Relaxed structures: BaLaZn3In

In BaLaZn3In, every Ba atom was replaced by Ca, Sr or Eu. Each began in the structure of BaLaZn3In, and the atoms and the lattice relaxed within its symmetry.

BaLaZn3In (P3m1), relaxed in PBEsol (our DFT code):
{"group": "P3m1", "cell": {"a": 4.757, "c": 7.924}, "sites": [["Ba", "1a", 0, 0, 0.9843], ["In", "1b", "1/3", "2/3", 0.2929], ["La", "1a", 0, 0, 0.5153], ["Zn", "1b", "1/3", "2/3", 0.6968], ["Zn", "1c", "2/3", "1/3", 0.3163], ["Zn", "1c", "2/3", "1/3", 0.6943]]}

BaLaZn3In (P3m1), relaxed in WC (Quantum ESPRESSO):
{"group": "P3m1", "cell": {"a": 4.743, "c": 7.969}, "sites": [["Ba", "1a", 0, 0, 0.9851], ["In", "1b", "1/3", "2/3", 0.2911], ["La", "1a", 0, 0, 0.5146], ["Zn", "1b", "1/3", "2/3", 0.6984], ["Zn", "1c", "2/3", "1/3", 0.3151], ["Zn", "1c", "2/3", "1/3", 0.6957]]}

BaLaZn3In (P3m1), relaxed in vdW-DF2 (VASP):
{"group": "P3m1", "cell": {"a": 4.951, "c": 8.558}, "sites": [["Ba", "1a", 0, 0, 0.9879], ["In", "1b", "1/3", "2/3", 0.2804], ["La", "1a", 0, 0, 0.5108], ["Zn", "1b", "1/3", "2/3", 0.7065], ["Zn", "1c", "2/3", "1/3", 0.3051], ["Zn", "1c", "2/3", "1/3", 0.7093]]}

BaLaZn3In (P3m1), relaxed in HSE03 (our DFT code):
{"group": "P3m1", "cell": {"a": 4.837, "c": 8.286}, "sites": [["Ba", "1a", 0, 0, 0.9882], ["In", "1b", "1/3", "2/3", 0.2971], ["La", "1a", 0, 0, 0.5114], ["Zn", "1b", "1/3", "2/3", 0.6961], ["Zn", "1c", "2/3", "1/3", 0.3082], ["Zn", "1c", "2/3", "1/3", 0.6991]]}

CaLaZn3In (P3m1), unstable to distortion according to a learned potential, relaxed in vdW-DF2 (VASP):
{"group": "P3m1", "cell": {"a": 4.776, "c": 7.991}, "sites": [["Ca", "1a", 0, 0, 0.9867], ["In", "1b", "1/3", "2/3", 0.2238], ["La", "1a", 0, 0, 0.5052], ["Zn", "1b", "1/3", "2/3", 0.766], ["Zn", "1c", "2/3", "1/3", 0.2747], ["Zn", "1c", "2/3", "1/3", 0.7436]]}

CaLaZn3In (P3m1), unstable to distortion according to a learned potential, relaxed in r2SCAN (our DFT code):
{"group": "P3m1", "cell": {"a": 4.607, "c": 7.766}, "sites": [["Ca", "1a", 0, 0, 0.9885], ["In", "1b", "1/3", "2/3", 0.2334], ["La", "1a", 0, 0, 0.5073], ["Zn", "1b", "1/3", "2/3", 0.7645], ["Zn", "1c", "2/3", "1/3", 0.254], ["Zn", "1c", "2/3", "1/3", 0.7523]]}

CaLaZn3In (P3m1), unstable to distortion according to a learned potential, relaxed in HSE06 (our DFT code):
{"group": "P3m1", "cell": {"a": 4.727, "c": 7.594}, "sites": [["Ca", "1a", 0, 0, 0.9889], ["In", "1b", "1/3", "2/3", 0.2592], ["La", "1a", 0, 0, 0.5067], ["Zn", "1b", "1/3", "2/3", 0.7397], ["Zn", "1c", "2/3", "1/3", 0.2687], ["Zn", "1c", "2/3", "1/3", 0.7368]]}

SrLaZn3In (P3m1), relaxed in WC (Quantum ESPRESSO):
{"group": "P3m1", "cell": {"a": 4.676, "c": 7.781}, "sites": [["In", "1b", "1/3", "2/3", 0.2767], ["La", "1a", 0, 0, 0.5099], ["Sr", "1a", 0, 0, 0.9882], ["Zn", "1b", "1/3", "2/3", 0.7172], ["Zn", "1c", "2/3", "1/3", 0.2917], ["Zn", "1c", "2/3", "1/3", 0.7163]]}

SrLaZn3In (P3m1), relaxed in vdW-DF2 (VASP):
{"group": "P3m1", "cell": {"a": 4.866, "c": 8.281}, "sites": [["In", "1b", "1/3", "2/3", 0.263], ["La", "1a", 0, 0, 0.509], ["Sr", "1a", 0, 0, 0.9889], ["Zn", "1b", "1/3", "2/3", 0.728], ["Zn", "1c", "2/3", "1/3", 0.2847], ["Zn", "1c", "2/3", "1/3", 0.7264]]}

SrLaZn3In (P3m1), relaxed in r2SCAN (our DFT code):
{"group": "P3m1", "cell": {"a": 4.729, "c": 7.932}, "sites": [["In", "1b", "1/3", "2/3", 0.2798], ["La", "1a", 0, 0, 0.5106], ["Sr", "1a", 0, 0, 0.988], ["Zn", "1b", "1/3", "2/3", 0.715], ["Zn", "1c", "2/3", "1/3", 0.2892], ["Zn", "1c", "2/3", "1/3", 0.7174]]}

SrLaZn3In (P3m1), relaxed in HSE06 (our DFT code):
{"group": "P3m1", "cell": {"a": 4.786, "c": 7.941}, "sites": [["In", "1b", "1/3", "2/3", 0.2839], ["La", "1a", 0, 0, 0.509], ["Sr", "1a", 0, 0, 0.9889], ["Zn", "1b", "1/3", "2/3", 0.7127], ["Zn", "1c", "2/3", "1/3", 0.2904], ["Zn", "1c", "2/3", "1/3", 0.7152]]}

EuLaZn3In (P3m1), spin-polarized, unstable to distortion according to a learned potential, relaxed in r2SCAN (our DFT code):
{"group": "P3m1", "cell": {"a": 4.673, "c": 7.781}, "sites": [["Eu", "1a", 0, 0, 0.9854], ["In", "1b", "1/3", "2/3", 0.2569], ["La", "1a", 0, 0, 0.512], ["Zn", "1b", "1/3", "2/3", 0.7401], ["Zn", "1c", "2/3", "1/3", 0.2682], ["Zn", "1c", "2/3", "1/3", 0.7374]]}

EuLaZn3In (P3m1), spin-polarized, unstable to distortion according to a learned potential, relaxed in HSE03 (our DFT code):
{"group": "P3m1", "cell": {"a": 4.764, "c": 7.892}, "sites": [["Eu", "1a", 0, 0, 0.9885], ["In", "1b", "1/3", "2/3", 0.2768], ["La", "1a", 0, 0, 0.5092], ["Zn", "1b", "1/3", "2/3", 0.7204], ["Zn", "1c", "2/3", "1/3", 0.2822], ["Zn", "1c", "2/3", "1/3", 0.7228]]}

EuLaZn3In (P3m1), spin-polarized, unstable to distortion according to a learned potential, relaxed in HSE06 (our DFT code):
{"group": "P3m1", "cell": {"a": 4.767, "c": 7.864}, "sites": [["Eu", "1a", 0, 0, 0.988], ["In", "1b", "1/3", "2/3", 0.2795], ["La", "1a", 0, 0, 0.5095], ["Zn", "1b", "1/3", "2/3", 0.7181], ["Zn", "1c", "2/3", "1/3", 0.2828], ["Zn", "1c", "2/3", "1/3", 0.7222]]}

CaLaZn3In (P3m1), held on the lattice of BaLaZn3In, relaxed in PBEsol (our DFT code):
{"group": "P3m1", "cell": {"a": 4.757, "c": 7.925}, "sites": [["Ca", "1a", 0, 0, 0.9895], ["In", "1b", "1/3", "2/3", 0.2634], ["La", "1a", 0, 0, 0.5069], ["Zn", "1b", "1/3", "2/3", 0.7312], ["Zn", "1c", "2/3", "1/3", 0.2827], ["Zn", "1c", "2/3", "1/3", 0.7262]]}

CaLaZn3In (P3m1), held on the lattice of BaLaZn3In, relaxed in vdW-DF2 (VASP):
{"group": "P3m1", "cell": {"a": 4.95, "c": 8.559}, "sites": [["Ca", "1a", 0, 0, 0.9869], ["In", "1b", "1/3", "2/3", 0.2315], ["La", "1a", 0, 0, 0.5047], ["Zn", "1b", "1/3", "2/3", 0.7515], ["Zn", "1c", "2/3", "1/3", 0.2953], ["Zn", "1c", "2/3", "1/3", 0.7301]]}

CaLaZn3In (P3m1), held on the lattice of BaLaZn3In, relaxed in r2SCAN (our DFT code):
{"group": "P3m1", "cell": {"a": 4.798, "c": 8.182}, "sites": [["Ca", "1a", 0, 0, 0.9901], ["In", "1b", "1/3", "2/3", 0.258], ["La", "1a", 0, 0, 0.507], ["Zn", "1b", "1/3", "2/3", 0.7377], ["Zn", "1c", "2/3", "1/3", 0.2752], ["Zn", "1c", "2/3", "1/3", 0.732]]}

CaLaZn3In (P3m1), held on the lattice of BaLaZn3In, relaxed in HSE06 (our DFT code):
{"group": "P3m1", "cell": {"a": 4.837, "c": 8.266}, "sites": [["Ca", "1a", 0, 0, 0.9906], ["In", "1b", "1/3", "2/3", 0.27], ["La", "1a", 0, 0, 0.5067], ["Zn", "1b", "1/3", "2/3", 0.7266], ["Zn", "1c", "2/3", "1/3", 0.2818], ["Zn", "1c", "2/3", "1/3", 0.7243]]}
